Relaxed crystal structures

Cd2ZnTe2Se (Cmc21), relaxed in HSE06+D3:
{"group": "Cmc2_1", "cell": {"a": 13.16, "b": 7.514, "c": 7.112}, "sites": [["Cd", "8b", 0.1569, 0.177, 0], ["Zn", "4a", 0, 0.356, 0.4763], ["Te", "8b", 0.1566, 0.1798, 0.6078], ["Se", "4a", 0, 0.3542, 0.1313]]}

Zn2TiON2 (Cmc21), relaxed in HSE06+D3:
{"group": "Cmc2_1", "cell": {"a": 9.573, "b": 5.599, "c": 5.302}, "sites": [["Zn", "8b", 0.1771, 0.1473, 0], ["Ti", "4a", 0, 0.3333, 0.4837], ["O", "4a", 0, 0.3498, 0.8452], ["N", "8b", 0.1559, 0.181, 0.3696]]}

Zn2TaN3 (Cmc21), relaxed in HSE06+D3:
{"group": "Cmc2_1", "cell": {"a": 9.745, "b": 5.707, "c": 5.327}, "sites": [["Zn", "8b", 0.1718, 0.162, 0], ["Ta", "4a", 0, 0.3293, 0.4911], ["N", "4a", 0, 0.3468, 0.8608], ["N", "8b", 0.1595, 0.1697, 0.3792]]}

Zn2AlO2N (Cmc21), relaxed in HSE06+D3:
{"group": "Cmc2_1", "cell": {"a": 9.415, "b": 5.502, "c": 5.13}, "sites": [["Zn", "8b", 0.1597, 0.175, 0], ["Al", "4a", 0, 0.3407, 0.4972], ["O", "8b", 0.155, 0.176, 0.6043], ["N", "4a", 0, 0.3548, 0.1408]]}

Cd2ZnSe2S (Cmc21), relaxed in HSE06+D3:
{"group": "Cmc2_1", "cell": {"a": 12.414, "b": 7.114, "c": 6.68}, "sites": [["Cd", "8b", 0.1591, 0.1751, 0], ["Zn", "4a", 0, 0.3511, 0.4835], ["Se", "8b", 0.1563, 0.1788, 0.6075], ["S", "4a", 0, 0.3547, 0.1344]]}

Mg2ZnSe2S (Cmc21), relaxed in HSE06+D3:
{"group": "Cmc2_1", "cell": {"a": 12.19, "b": 6.977, "c": 6.502}, "sites": [["Mg", "8b", 0.16, 0.174, 0], ["Zn", "4a", 0, 0.3476, 0.4799], ["Se", "8b", 0.1601, 0.1748, 0.6091], ["S", "4a", 0, 0.3457, 0.1211]]}

Zn3Se2S (Cmc21), relaxed in HSE06+D3:
{"group": "Cmc2_1", "cell": {"a": 11.716, "b": 6.76, "c": 6.413}, "sites": [["Zn", "8b", 0.161, 0.1727, 0], ["Zn", "4a", 0, 0.3442, 0.483], ["Se", "8b", 0.1649, 0.1684, 0.6205], ["S", "4a", 0, 0.3374, 0.12]]}
